Relaxed crystal structures

Na3B3C20 (Pm-3n), relaxed in r2SCAN:
{"group": "Pm-3n", "cell": {"a": 6.963}, "sites": [["Na", "6d", 0.25, 0.5, 0], ["B", "6c", 0.25, 0, 0.5], ["C", "16i", 0.1824, 0.1824, 0.1824], ["C", "24k", 0, 0.2961, 0.1176]]}

Li3B3C20 (Pm-3n), relaxed in r2SCAN:
{"group": "Pm-3n", "cell": {"a": 6.885}, "sites": [["Li", "6d", 0.25, 0.5, 0], ["B", "6c", 0.25, 0, 0.5], ["C", "16i", 0.1831, 0.1831, 0.1831], ["C", "24k", 0, 0.2981, 0.1163]]}

SiC (P63mc), relaxed in r2SCAN:
{"group": "P6_3mc", "cell": {"a": 3.076, "c": 20.173}, "sites": [["Si", "2a", 0, 0, 0], ["Si", "2b", "1/3", "2/3", 0.1249], ["Si", "2a", 0, 0, 0.25], ["Si", "2b", "1/3", "2/3", 0.3751], ["C", "2a", 0, 0, 0.0937], ["C", "2b", "1/3", "2/3", 0.2189], ["C", "2a", 0, 0, 0.344], ["C", "2b", "1/3", "2/3", 0.4691]]}

SiC (Pbam), relaxed in r2SCAN:
{"group": "Pbam", "cell": {"a": 5.119, "b": 10.683, "c": 3.08}, "sites": [["Si", "4g", 0.8233, 0.088, 0], ["C", "4g", 0.197, 0.0882, 0], ["Si", "4h", 0.3239, 0.1661, 0.5], ["C", "4h", 0.6949, 0.1669, 0.5]]}

SiC (Pnma), relaxed in r2SCAN:
{"group": "Pnma", "cell": {"a": 5.148, "b": 9.258, "c": 5.337}, "sites": [["Si", "8d", 0.8247, 0.0881, 0.9122], ["C", "8d", 0.1959, 0.0882, 0.9131], ["Si", "4c", 0.8243, 0.25, 0.4161], ["C", "4c", 0.1948, 0.25, 0.4142]]}

SiC (Cmc21), relaxed in r2SCAN:
{"group": "Cmc2_1", "cell": {"a": 3.08, "b": 16.004, "c": 5.162}, "sites": [["Si", "4a", 0, 0.0559, 0.3227], ["C", "4a", 0, 0.0558, 0.6931], ["Si", "4a", 0, 0.6077, 0.824], ["C", "4a", 0, 0.6075, 0.1948], ["Si", "4a", 0, 0.7255, 0.1737], ["C", "4a", 0, 0.7258, 0.806]]}

SiC (Pbca), relaxed in r2SCAN:
{"group": "Pbca", "cell": {"a": 12.336, "b": 5.336, "c": 5.119}, "sites": [["Si", "8c", 0.0662, 0.9122, 0.8246], ["C", "8c", 0.0663, 0.9133, 0.1966], ["Si", "8c", 0.1876, 0.4163, 0.8238], ["C", "8c", 0.1877, 0.4154, 0.1966]]}

SiC (P21), relaxed in r2SCAN:
{"group": "P2_1", "cell": {"a": 8.154, "b": 5.138, "c": 10.681, "beta": 109.11}, "sites": [["Si", "2a", -0.0004, 0.6759, 0.8372], ["C", "2a", -0.0004, 0.3061, 0.8366], ["Si", "2a", 0.1954, 0.676, 0.1301], ["C", "2a", 0.1961, 0.3061, 0.1303], ["Si", "2a", 0.8054, 0.6753, 0.0329], ["C", "2a", 0.8048, 0.3061, 0.0329], ["Si", "2a", 0.0004, 0.8255, 0.3391], ["C", "2a", 0.0005, 0.1989, 0.3389], ["Si", "2a", 0.4065, 0.8265, 0.9323], ["C", "2a", 0.406, 0.1974, 0.9315], ["Si", "2a", 0.5935, 0.8258, 0.7287], ["C", "2a", 0.5935, 0.1988, 0.7288], ["Si", "2a", 0.1997, 0.8255, 0.6335], ["C", "2a", 0.2008, 0.1979, 0.6336], ["Si", "2a", 0.7993, 0.8252, 0.5331], ["C", "2a", 0.7983, 0.1978, 0.5326], ["Si", "2a", 0.4, 0.8252, 0.4331], ["C", "2a", 0.3998, 0.1976, 0.4338], ["Si", "2a", 0.6001, 0.8258, 0.2335], ["C", "2a", 0.601, 0.1964, 0.2337]]}

SiC (P21/c), relaxed in r2SCAN:
{"group": "P2_1/c", "cell": {"a": 8.152, "b": 5.136, "c": 10.685, "beta": 109.08}, "sites": [["Si", "4e", -0.0007, 0.8242, 0.8337], ["C", "4e", -0.0005, 0.1951, 0.8331], ["Si", "4e", 0.2003, 0.824, 0.638], ["C", "4e", 0.2003, 0.1971, 0.638], ["Si", "4e", 0.8002, 0.8243, 0.5382], ["C", "4e", 0.8008, 0.1959, 0.5383], ["Si", "4e", 0.3945, 0.8247, 0.9294], ["C", "4e", 0.3952, 0.1962, 0.9294], ["Si", "4e", 0.6001, 0.8241, 0.7335], ["C", "4e", 0.5985, 0.1949, 0.7336]]}

GeSi3C4 (P63mc), relaxed in r2SCAN:
{"group": "P6_3mc", "cell": {"a": 6.221, "c": 5.114}, "sites": [["Ge", "2b", "1/3", "2/3", 0], ["Si", "6c", 0.8348, 0.1652, -0.0008], ["C", "2b", "1/3", "2/3", 0.3886], ["C", "6c", 0.838, 0.162, 0.37]]}

SiC (Cmc21), relaxed in r2SCAN:
{"group": "Cmc2_1", "cell": {"a": 21.594, "b": 5.336, "c": 5.131}, "sites": [["Si", "4a", 0, 0.3339, 0.1757], ["C", "4a", 0, 0.3358, 0.8049], ["Si", "8b", 0.0695, 0.8379, 0.1753], ["C", "8b", 0.0694, 0.8366, 0.8036], ["Si", "8b", 0.145, 0.6623, 0.8246], ["C", "8b", 0.145, 0.6631, 0.1963], ["Si", "8b", 0.2143, 0.1664, 0.8238], ["C", "8b", 0.2145, 0.1653, 0.1965]]}
